Relaxed surfaces of SiBe7N6 (P42/nnm)

Miller indices refer to the conventional cell with roughly a = 4.0 Å, c = 12.1 Å. A slab's termination, or an adsorbate's site, needn't be the most stable one. Unless it was free, the lattice is the bulk crystal's, which may come from another functional.

A (113) slab (70 Be, 60 N and 10 Si atoms), relaxed in r2SCAN:
140
Lattice="5.7824 0 0 2.8912 14.7145 0 0 0 24.5477" pbc="T T F"
Be 5.782 6.451 6.921
Be 1.447 3.699 7.119
Be 4.336 3.699 7.119
Be 2.891 11.223 7.244
Si 2.891 1.215 7.287
Be 5.782 1.188 7.257
N 5.782 4.659 7.318
N 1.427 2.062 7.352
N 4.356 2.062 7.352
Be 5.782 11.211 7.364
Be 4.319 13.458 7.43
Be 7.246 13.458 7.43
N 2.891 4.557 7.476
N 4.394 7.137 7.456
N 7.171 7.137 7.456
N 5.782 14.284 7.48
N 2.891 9.59 7.576
N 4.329 11.866 7.652
N 7.236 11.866 7.652
N 2.891 14.327 7.697
Si 2.891 7.93 7.92
N 5.782 9.675 7.92
Be 1.62 5.64 7.952
Be 4.163 5.64 7.952
Be 5.782 8.051 8.142
Be 4.263 10.153 8.232
Be 7.302 10.153 8.232
Be 5.782 4.427 9.02
Be 2.891 4.35 9.082
Be 1.324 2.042 9.19
Be 4.458 2.042 9.19
Be 4.431 12.032 9.438
Be 7.134 12.032 9.438
Be 5.782 14.275 9.409
Si 2.891 14.332 9.45
Be 5.782 9.843 9.583
N 1.396 5.291 9.726
N 4.386 5.291 9.726
N 2.891 2.912 9.826
N 5.782 2.952 9.827
N 1.492 0.508 9.934
N 4.29 0.508 9.934
N 2.891 7.803 9.878
N 5.782 7.884 9.891
N 2.891 12.69 10.046
N 4.316 10.309 10.074
N 7.248 10.309 10.074
N 5.782 12.767 10.069
Be 2.891 6.235 10.398
Be 4.312 8.564 10.388
Be 7.253 8.564 10.388
Be 2.891 10.958 10.389
Be 1.512 3.78 10.542
Be 4.27 3.78 10.542
Si 5.782 6.279 10.47
Be 2.891 1.466 10.609
Be 5.782 2.697 11.508
Be 1.464 0.343 11.646
Be 4.318 0.343 11.646
Be 2.891 8.033 11.835
Be 4.317 10.326 11.822
Be 7.248 10.326 11.822
Be 2.891 12.683 11.779
Si 5.782 12.684 11.785
N 2.891 6.158 12.102
N 1.402 3.65 12.175
N 4.38 3.65 12.175
N 5.782 6.103 12.193
N 2.891 1.236 12.274
N 5.782 1.236 12.274
N 4.337 8.594 12.274
N 7.228 8.594 12.274
N 5.782 11.03 12.446
N 2.891 11.084 12.354
N 4.294 13.537 12.373
N 7.271 13.537 12.373
Be 1.425 6.861 12.726
Be 4.357 6.861 12.726
Be 5.782 9.155 12.713
Si 2.891 4.503 12.763
Be 5.782 4.504 12.769
Be 1.464 2.13 12.902
Be 4.318 2.13 12.902
Be 2.891 14.491 13.04
Be 2.891 1.007 13.938
Be 4.404 13.407 14.005
Be 7.161 13.407 14.005
Si 2.891 10.908 14.077
Be 5.782 6.229 14.159
Be 4.361 8.624 14.16
Be 7.203 8.624 14.16
Be 5.782 10.952 14.15
N 2.891 4.42 14.479
N 5.782 4.498 14.501
N 1.425 6.878 14.473
N 4.357 6.878 14.473
N 1.492 1.965 14.614
N 4.29 1.965 14.614
N 2.891 9.303 14.656
N 5.782 9.384 14.669
N 2.891 14.235 14.721
N 5.782 14.276 14.722
N 4.287 11.896 14.822
N 7.277 11.896 14.822
Be 2.891 7.344 14.965
Be 2.891 2.913 15.139
Si 5.782 2.856 15.097
Be 1.54 5.156 15.11
Be 4.243 5.156 15.11
Be 1.324 0.431 15.358
Be 4.458 0.431 15.358
Be 2.891 12.761 15.527
Be 5.782 12.838 15.466
Be 4.411 7.035 16.316
Be 7.154 7.035 16.316
Be 2.891 9.136 16.406
N 2.891 7.512 16.628
Si 5.782 9.258 16.627
Be 4.511 11.548 16.595
Be 7.054 11.548 16.595
N 5.782 2.86 16.85
N 1.438 5.321 16.895
N 4.345 5.321 16.895
N 5.782 7.597 16.972
N 2.891 2.904 17.068
Be 1.427 3.73 17.117
Be 4.355 3.73 17.117
N 4.279 10.05 17.092
N 7.285 10.05 17.092
N 5.782 12.631 17.072
N 1.427 0.411 17.195
N 4.356 0.411 17.195
Be 2.891 5.976 17.184
N 2.891 12.529 17.229
Si 2.891 1.258 17.261
Be 5.782 1.285 17.291
Be 5.782 5.964 17.304
Be 4.338 13.488 17.428
Be 7.227 13.488 17.428
Be 2.891 10.736 17.627
